Relaxed structures from a DFT study of As on Si's site in SiC (P63mc)

They can include metastable forms and reference structures, such as a clean host or a free molecule. Learned potentials proposed many of the starting structures, and made any amorphous part.

A periodic cell (AsC80Si79, charge +1), relaxed in HSE06:
160
Lattice="-6.1455 10.6444 0 7.6819 -2.6611 -10.0561 -12.2911 -5.3222 0" pbc="T T T"
Si 0 -5.319 -10.054
Si -6.149 -0.001 -10.054
Si -3.07 -0.001 -10.054
Si -7.685 2.659 -10.054
Si -4.609 2.661 -10.051
Si -1.534 2.66 -10.053
Si -3.073 5.325 -10.054
C -6.146 -5.322 -8.164
C -3.071 -5.321 -8.172
C -7.685 -2.658 -8.172
C -4.608 -2.658 -8.172
C -1.537 -2.66 -8.171
C 1.535 -2.661 -8.171
C 4.607 -2.663 -8.172
C -9.22 0.001 -8.171
C -6.146 0.001 -8.17
C -3.073 0.001 -8.17
C -0.001 0.001 -8.171
C 3.069 0.001 -8.173
C -10.755 2.659 -8.172
C -7.682 2.662 -8.17
C -4.61 2.662 -8.17
C -1.537 2.662 -8.17
C 1.535 2.662 -8.171
C -6.146 5.323 -8.17
C -3.074 5.322 -8.17
C -0.001 5.323 -8.171
Si -4.603 -6.213 -7.571
Si -6.147 -3.539 -7.571
Si 4.6 -0.891 -7.571
Si -3.071 -3.546 -7.545
Si -0.001 -3.547 -7.542
Si -7.684 -0.883 -7.545
Si -4.609 -0.883 -7.544
Si -1.537 -0.886 -7.542
Si 1.531 -0.888 -7.545
Si -9.217 1.773 -7.545
Si -6.146 1.775 -7.541
Si -3.073 1.775 -7.541
Si -0.002 1.775 -7.542
Si 3.069 1.776 -7.546
Si -7.68 4.435 -7.544
Si -4.61 4.436 -7.541
Si -1.538 4.435 -7.542
Si 1.535 4.435 -7.543
Si -3.077 7.095 -7.545
Si -0.002 7.094 -7.546
C -7.71 -6.224 -5.66
C -9.22 -3.547 -5.651
C -6.147 -3.517 -5.661
C -3.074 -3.547 -5.651
C -10.756 -0.886 -5.651
C -7.682 -0.884 -5.653
C -4.612 -0.884 -5.652
C -1.538 -0.886 -5.651
C 1.533 -0.888 -5.652
C -12.293 1.775 -5.651
C -9.217 1.775 -5.653
C -6.147 1.775 -5.65
C -3.075 1.775 -5.65
C -0.002 1.775 -5.65
C -10.73 4.422 -5.661
C -7.682 4.434 -5.652
C -4.611 4.436 -5.651
C -1.538 4.436 -5.65
C -6.147 7.097 -5.651
C -3.077 7.097 -5.652
As -6.147 -5.321 -5.023
Si -1.532 -2.657 -5.027
Si -7.705 -2.642 -5.021
Si -4.587 -2.641 -5.021
Si -9.221 0 -5.028
Si -6.146 0.005 -5.027
Si -3.071 0.004 -5.028
Si -0.005 0.002 -5.028
Si 3.044 0.011 -5.021
Si -10.751 2.634 -5.021
Si -7.679 2.661 -5.026
Si -4.609 2.662 -5.028
Si -1.538 2.662 -5.028
Si 1.529 2.664 -5.027
Si -9.192 5.334 -5.021
Si -6.143 5.324 -5.028
Si -3.075 5.319 -5.028
Si -0.002 5.317 -5.027
Si -4.613 7.982 -5.027
Si -1.543 7.955 -5.021
C -9.22 -5.323 -3.142
C -10.756 -2.661 -3.142
C -7.683 -2.661 -3.142
C -4.61 -2.661 -3.142
C -12.292 0 -3.142
C -9.218 0 -3.144
C -6.146 0 -3.143
C -3.074 0 -3.143
C -0.001 -0.001 -3.143
C -13.829 2.66 -3.142
C -10.755 2.661 -3.142
C -7.683 2.661 -3.143
C -4.61 2.661 -3.142
C -1.538 2.661 -3.142
C -12.292 5.322 -3.107
C -9.218 5.322 -3.142
C -6.146 5.322 -3.143
C -3.074 5.322 -3.143
C -7.682 7.983 -3.143
C -4.61 7.983 -3.143
Si -10.761 -4.434 -2.511
Si -7.705 -4.423 -2.497
Si -12.293 -1.775 -2.513
Si -9.223 -1.771 -2.511
Si -6.145 -1.77 -2.51
Si -3.068 -1.771 -2.511
Si -13.829 0.88 -2.511
Si -10.754 0.881 -2.511
Si -7.681 0.887 -2.512
Si -4.609 0.888 -2.513
Si -1.537 0.887 -2.514
Si -15.368 3.545 -2.51
Si -12.291 3.522 -2.497
Si -9.214 3.546 -2.509
Si -6.145 3.548 -2.513
Si -3.074 3.547 -2.514
Si -10.732 6.222 -2.496
Si -7.676 6.211 -2.51
Si -4.61 6.208 -2.513
Si -6.146 8.87 -2.513
C -10.754 -4.435 -0.622
C -12.291 -1.774 -0.621
C -9.217 -1.774 -0.622
C -6.145 -1.774 -0.622
C -13.827 0.887 -0.622
C -10.754 0.888 -0.622
C -7.682 0.887 -0.622
C -4.609 0.887 -0.623
C -1.536 0.887 -0.621
C -15.364 3.548 -0.622
C -12.291 3.548 -0.618
C -9.218 3.548 -0.622
C -6.146 3.549 -0.623
C -3.073 3.548 -0.621
C -13.827 6.209 -0.618
C -10.755 6.209 -0.618
C -7.682 6.209 -0.621
C -4.61 6.209 -0.623
C -9.218 8.869 -0.622
C -6.146 8.869 -0.623
Si -10.753 -2.661 -0.004
Si -12.29 0.001 -0.004
Si -9.217 0.001 0
Si -6.146 0.001 -0.001
Si -3.074 -0.001 -0.005
Si -0.001 -0.002 -0.005
Si -7.682 2.661 0
Si -4.612 2.661 -0.006
Si -1.537 2.661 -0.007
Si -6.146 5.322 -0.001
Si -3.075 5.323 -0.005
Si -7.682 7.983 0
Si -4.611 7.982 -0.001

A periodic cell (AsC80Si79, charge +1), relaxed in DD-r2SCAN (15.1% exact exchange):
160
Lattice="-6.1389 10.6328 0 7.6736 -2.6582 -10.0475 -12.2777 -5.3164 0" pbc="T T T"
Si 0.001 -5.313 -10.045
Si -6.142 -0.001 -10.045
Si -3.066 -0.001 -10.044
Si -7.676 2.656 -10.045
Si -4.604 2.658 -10.042
Si -1.532 2.656 -10.044
Si -3.07 5.319 -10.045
C -6.14 -5.316 -8.158
C -3.068 -5.315 -8.165
C -7.676 -2.656 -8.165
C -4.603 -2.656 -8.165
C -1.535 -2.658 -8.164
C 1.533 -2.658 -8.164
C 4.603 -2.66 -8.165
C -9.209 0 -8.164
C -6.139 0.001 -8.163
C -3.07 0.001 -8.163
C -0.001 0.001 -8.164
C 3.066 0.001 -8.166
C -10.743 2.656 -8.165
C -7.674 2.658 -8.163
C -4.605 2.659 -8.163
C -1.535 2.659 -8.163
C 1.534 2.659 -8.164
C -6.139 5.317 -8.163
C -3.07 5.316 -8.163
C -0.001 5.317 -8.163
Si -4.598 -6.206 -7.564
Si -6.14 -3.536 -7.564
Si 4.595 -0.89 -7.564
Si -3.068 -3.542 -7.539
Si -0.001 -3.544 -7.535
Si -7.675 -0.883 -7.538
Si -4.604 -0.882 -7.538
Si -1.535 -0.885 -7.535
Si 1.53 -0.887 -7.538
Si -9.207 1.77 -7.538
Si -6.139 1.773 -7.534
Si -3.07 1.773 -7.534
Si -0.002 1.772 -7.535
Si 3.066 1.774 -7.539
Si -7.671 4.43 -7.538
Si -4.605 4.431 -7.534
Si -1.536 4.43 -7.535
Si 1.533 4.43 -7.536
Si -3.074 7.087 -7.538
Si -0.001 7.086 -7.539
C -7.702 -6.217 -5.655
C -6.14 -3.514 -5.656
C -10.718 4.416 -5.656
C -9.21 -3.543 -5.646
C -3.07 -3.543 -5.646
C -10.744 -0.885 -5.646
C -7.674 -0.884 -5.647
C -4.606 -0.883 -5.647
C -1.536 -0.885 -5.646
C 1.532 -0.887 -5.647
C -12.279 1.772 -5.646
C -9.207 1.773 -5.647
C -6.14 1.773 -5.645
C -3.071 1.773 -5.645
C -0.002 1.773 -5.645
C -7.674 4.429 -5.647
C -4.606 4.43 -5.646
C -1.537 4.431 -5.645
C -6.14 7.089 -5.646
C -3.073 7.089 -5.647
As -6.14 -5.316 -5.018
Si -1.53 -2.654 -5.022
Si -7.697 -2.64 -5.016
Si -4.581 -2.639 -5.016
Si -9.211 0 -5.023
Si -6.139 0.004 -5.022
Si -3.068 0.004 -5.023
Si -0.004 0.002 -5.023
Si 3.041 0.011 -5.016
Si -10.74 2.63 -5.016
Si -7.671 2.658 -5.022
Si -4.604 2.659 -5.023
Si -1.537 2.658 -5.023
Si 1.528 2.661 -5.023
Si -9.181 5.328 -5.016
Si -6.136 5.318 -5.023
Si -3.071 5.312 -5.023
Si -0.002 5.31 -5.023
Si -1.541 7.946 -5.016
Si -4.608 7.973 -5.022
C -9.21 -5.317 -3.139
C -10.744 -2.658 -3.139
C -7.674 -2.658 -3.139
C -4.604 -2.658 -3.139
C -12.278 -0.001 -3.139
C -9.208 0 -3.141
C -6.139 0 -3.14
C -3.07 0 -3.14
C -0.001 -0.001 -3.14
C -13.814 2.657 -3.139
C -10.743 2.657 -3.139
C -7.674 2.658 -3.14
C -4.605 2.658 -3.14
C -1.536 2.658 -3.14
C -12.278 5.316 -3.103
C -9.208 5.316 -3.139
C -6.139 5.316 -3.14
C -3.071 5.316 -3.14
C -7.674 7.974 -3.14
C -4.605 7.974 -3.14
Si -10.749 -4.429 -2.509
Si -7.697 -4.418 -2.494
Si -12.28 -1.774 -2.511
Si -9.213 -1.769 -2.508
Si -6.138 -1.768 -2.507
Si -3.064 -1.769 -2.508
Si -13.814 0.879 -2.509
Si -10.742 0.88 -2.508
Si -7.673 0.886 -2.509
Si -4.604 0.887 -2.511
Si -1.535 0.886 -2.512
Si -15.351 3.541 -2.507
Si -12.278 3.517 -2.494
Si -9.204 3.542 -2.507
Si -6.138 3.544 -2.511
Si -3.07 3.542 -2.512
Si -10.72 6.215 -2.494
Si -7.667 6.204 -2.508
Si -4.604 6.201 -2.511
Si -6.139 8.86 -2.51
C -10.742 -4.431 -0.621
C -12.277 -1.772 -0.62
C -9.207 -1.772 -0.621
C -6.138 -1.773 -0.621
C -13.812 0.886 -0.621
C -10.742 0.886 -0.621
C -7.673 0.886 -0.621
C -4.604 0.886 -0.622
C -1.534 0.885 -0.621
C -15.347 3.544 -0.621
C -12.277 3.544 -0.618
C -9.208 3.544 -0.621
C -6.139 3.544 -0.622
C -3.069 3.544 -0.621
C -13.812 6.202 -0.618
C -10.743 6.202 -0.618
C -7.673 6.202 -0.621
C -4.605 6.202 -0.622
C -9.208 8.859 -0.621
C -6.139 8.859 -0.622
Si -10.742 -2.658 -0.004
Si -12.277 0.001 -0.004
Si -9.207 0.001 0
Si -6.139 0.001 0
Si -3.071 -0.002 -0.005
Si 0 -0.003 -0.005
Si -7.673 2.658 0
Si -4.607 2.658 -0.005
Si -1.535 2.658 -0.007
Si -6.139 5.316 0
Si -3.072 5.317 -0.005
Si -7.673 7.974 0
Si -4.606 7.973 -0.001

A periodic cell (AsC80Si79, charge +1), relaxed in r2SCAN:
160
Lattice="-6.1557 10.662 0 7.6947 -2.6655 -10.0772 -12.3115 -5.331 0" pbc="T T T"
Si 0.001 -5.328 -10.074
Si -6.159 -0.002 -10.074
Si -3.075 -0.001 -10.074
Si -7.697 2.663 -10.074
Si -4.617 2.665 -10.071
Si -1.536 2.664 -10.073
Si -3.078 5.334 -10.074
C -6.157 -5.331 -8.182
C -3.076 -5.33 -8.19
C -7.697 -2.663 -8.19
C -4.615 -2.663 -8.19
C -1.539 -2.665 -8.188
C 1.538 -2.665 -8.188
C 4.615 -2.668 -8.19
C -9.235 0 -8.188
C -6.156 0.001 -8.187
C -3.078 0.001 -8.187
C -0.001 0.001 -8.188
C 3.074 0.001 -8.19
C -10.773 2.663 -8.19
C -7.695 2.666 -8.187
C -4.617 2.666 -8.187
C -1.539 2.666 -8.187
C 1.538 2.666 -8.188
C -6.156 5.332 -8.187
C -3.078 5.331 -8.187
C -0.001 5.331 -8.188
Si -4.611 -6.223 -7.587
Si -3.076 -3.552 -7.561
Si -0.001 -3.554 -7.557
Si -6.157 -3.545 -7.587
Si -7.696 -0.885 -7.561
Si -4.617 -0.885 -7.56
Si -1.54 -0.888 -7.557
Si 1.534 -0.889 -7.561
Si 4.608 -0.893 -7.587
Si -9.232 1.775 -7.561
Si -6.156 1.778 -7.556
Si -3.078 1.778 -7.556
Si -0.001 1.777 -7.557
Si 3.074 1.778 -7.561
Si -7.692 4.442 -7.56
Si -4.618 4.443 -7.557
Si -1.54 4.442 -7.557
Si 1.537 4.442 -7.558
Si -3.082 7.106 -7.56
Si -0.001 7.106 -7.561
C -7.726 -6.237 -5.674
C -9.236 -3.553 -5.663
C -3.078 -3.553 -5.663
C -6.156 -3.519 -5.674
C -10.774 -0.888 -5.663
C -7.695 -0.886 -5.664
C -4.619 -0.886 -5.664
C -1.541 -0.888 -5.663
C 1.536 -0.89 -5.664
C -12.313 1.777 -5.663
C -9.233 1.778 -5.664
C -6.157 1.778 -5.662
C -3.08 1.778 -5.662
C -0.002 1.777 -5.662
C -10.744 4.427 -5.674
C -7.695 4.441 -5.664
C -4.619 4.442 -5.663
C -1.541 4.443 -5.662
C -6.157 7.108 -5.662
C -3.082 7.108 -5.664
As -6.157 -5.331 -5.032
Si -1.534 -2.661 -5.037
Si -7.719 -2.647 -5.031
Si -4.594 -2.646 -5.03
Si -9.236 0 -5.038
Si -6.156 0.004 -5.036
Si -3.076 0.004 -5.038
Si -0.005 0.002 -5.038
Si 3.048 0.011 -5.031
Si -10.769 2.637 -5.031
Si -7.692 2.665 -5.036
Si -4.617 2.666 -5.037
Si -1.541 2.666 -5.038
Si 1.532 2.668 -5.037
Si -9.206 5.343 -5.03
Si -6.152 5.332 -5.037
Si -3.08 5.327 -5.038
Si -0.002 5.325 -5.037
Si -4.62 7.995 -5.037
Si -1.545 7.967 -5.031
C -9.233 0 -3.15
C -9.235 -5.332 -3.148
C -10.774 -2.666 -3.149
C -7.695 -2.665 -3.149
C -4.617 -2.665 -3.148
C -12.312 -0.001 -3.149
C -6.156 0 -3.149
C -3.079 0 -3.149
C -0.001 -0.001 -3.149
C -13.852 2.664 -3.148
C -10.773 2.664 -3.149
C -7.695 2.665 -3.149
C -4.618 2.665 -3.149
C -1.54 2.665 -3.149
C -12.312 5.331 -3.108
C -9.233 5.331 -3.148
C -6.156 5.33 -3.15
C -3.079 5.33 -3.149
C -7.695 7.996 -3.149
C -4.617 7.996 -3.149
Si -10.779 -4.441 -2.516
Si -7.718 -4.43 -2.501
Si -12.313 -1.779 -2.518
Si -9.238 -1.774 -2.516
Si -6.155 -1.773 -2.515
Si -3.072 -1.774 -2.516
Si -13.852 0.881 -2.516
Si -10.772 0.882 -2.516
Si -7.694 0.888 -2.517
Si -4.617 0.889 -2.518
Si -1.54 0.889 -2.519
Si -12.312 3.526 -2.501
Si -15.393 3.551 -2.515
Si -9.229 3.551 -2.514
Si -6.155 3.553 -2.518
Si -3.079 3.552 -2.519
Si -10.749 6.232 -2.501
Si -7.688 6.221 -2.515
Si -4.617 6.218 -2.518
Si -6.155 8.885 -2.518
C -10.772 -4.443 -0.623
C -12.311 -1.777 -0.623
C -9.232 -1.777 -0.623
C -6.155 -1.777 -0.623
C -13.85 0.888 -0.623
C -10.771 0.889 -0.623
C -7.694 0.888 -0.623
C -4.617 0.888 -0.624
C -1.539 0.888 -0.623
C -15.389 3.554 -0.623
C -12.311 3.554 -0.619
C -9.233 3.554 -0.623
C -6.156 3.554 -0.624
C -3.078 3.554 -0.623
C -13.85 6.219 -0.619
C -10.772 6.219 -0.619
C -7.694 6.219 -0.622
C -4.617 6.219 -0.624
C -9.233 8.884 -0.623
C -6.156 8.884 -0.624
Si -10.771 -2.665 -0.004
Si -12.31 0.001 -0.004
Si -9.232 0.001 0.001
Si -6.156 0.001 0
Si -3.079 -0.002 -0.005
Si 0 -0.003 -0.004
Si -7.694 2.665 0
Si -4.62 2.665 -0.005
Si -1.54 2.665 -0.007
Si -6.156 5.33 0
Si -3.08 5.332 -0.005
Si -7.695 7.996 0.001
Si -4.618 7.995 0
